Relaxed structures from a DFT study of the reaction SiHCl(g) + H* → SiH2Cl* (insertion in a surface bond) at a surface C atom on H-covered 4H-SiC(000-1)

They can include metastable forms and reference structures, such as a clean host or a free molecule. Learned potentials proposed many of the starting structures, and made any amorphous part.

A slab (C48ClH25Si49), relaxed in r2SCAN+rVV10 with the first 36 atoms held:
123
Lattice="10.6518 0 0 -5.3259 9.2247 0 0 0 25" pbc="T T F"
H 3.551 0 6
H 8.877 0 6
H 0.888 1.538 6
H 6.213 1.538 6
H -1.775 3.075 6
H 3.551 3.075 6
H 0.888 4.612 6
H 6.213 4.612 6
H -1.775 6.15 6
H 3.551 6.15 6
H -4.438 7.687 6
H 0.888 7.687 6
Si 3.551 0 7.49
Si 8.877 0 7.49
Si 0.888 1.538 7.49
Si 6.213 1.538 7.49
Si -1.775 3.075 7.49
Si 3.551 3.075 7.49
Si 0.888 4.612 7.49
Si 6.213 4.612 7.49
Si -1.775 6.15 7.49
Si 3.551 6.15 7.49
Si -4.438 7.687 7.49
Si 0.888 7.687 7.49
C 0 0 8.117
C 5.326 0 8.117
C 2.663 1.538 8.117
C 7.989 1.538 8.117
C 0 3.075 8.117
C 5.326 3.075 8.117
C -2.663 4.612 8.117
C 2.663 4.612 8.117
C 0 6.15 8.117
C 5.326 6.15 8.117
C -2.663 7.687 8.117
C 2.663 7.687 8.117
Si 0 0 10.007
Si 5.326 0 10.007
Si 2.663 1.538 10.007
Si 7.989 1.537 10.007
Si 0 3.075 10.007
Si 5.326 3.075 10.007
Si -2.663 4.612 10.008
Si 2.663 4.613 10.007
Si 5.326 6.15 10.008
Si 0 6.15 10.008
Si -2.663 7.687 10.007
Si 2.663 7.687 10.008
C 3.55 0 10.641
C 8.876 0 10.642
C 0.888 1.538 10.642
C 6.214 1.537 10.641
C -1.775 3.075 10.642
C 3.55 3.075 10.642
C 0.888 4.612 10.642
C 6.213 4.612 10.642
C -1.775 6.15 10.641
C 3.551 6.15 10.642
C -4.438 7.688 10.641
C 0.888 7.687 10.642
Si 8.877 0 12.526
Si 0.887 1.536 12.525
Si 6.217 1.537 12.523
Si -1.775 3.075 12.525
Si 3.551 3.075 12.524
Si 0.886 4.615 12.525
Si 6.215 4.612 12.526
Si -1.776 6.15 12.525
Si 3.55 6.151 12.526
Si -4.439 7.687 12.525
Si 0.888 7.688 12.526
Si -1.777 9.222 12.523
C 4.439 1.536 13.148
C 1.775 0 13.155
C 7.101 0 13.156
C -0.888 1.538 13.156
C 1.775 3.075 13.154
C 7.101 3.074 13.154
C -0.888 4.612 13.154
C 4.437 4.612 13.157
C -3.55 6.15 13.154
C 1.775 6.15 13.156
C -0.888 7.687 13.156
C 4.438 7.688 13.155
Si 1.775 -0.001 15.047
Si 7.102 0 15.049
Si 4.446 1.523 15.034
Si 9.762 1.537 15.048
Si 1.76 3.075 15.042
Si 7.101 3.076 15.047
Si -0.891 4.613 15.046
Si 4.447 4.626 15.049
Si -3.55 6.151 15.046
Si 1.776 6.151 15.048
Si -0.887 7.686 15.048
Si 4.439 7.689 15.048
C 3.551 0.001 15.642
C 8.876 0 15.644
C 0.887 1.536 15.644
C 6.212 1.538 15.642
C -1.776 3.075 15.643
C 3.551 3.073 15.612
C 0.885 4.613 15.641
C 6.217 4.614 15.641
C -1.775 6.15 15.643
C 3.551 6.152 15.644
C -4.438 7.688 15.643
C 0.888 7.687 15.644
H 3.553 0.008 16.743
H 8.877 0 16.745
H 0.889 1.533 16.745
H 6.206 1.541 16.744
H 3.582 2.984 16.735
H 8.873 3.077 16.744
H 0.883 4.617 16.741
H 6.218 4.616 16.74
H -1.778 6.149 16.744
H 3.554 6.151 16.745
H -4.438 7.685 16.743
H 0.888 7.686 16.744
H 2.638 4.564 18.439
Si 3.166 3.156 18.711
Cl 5.114 3.781 19.198
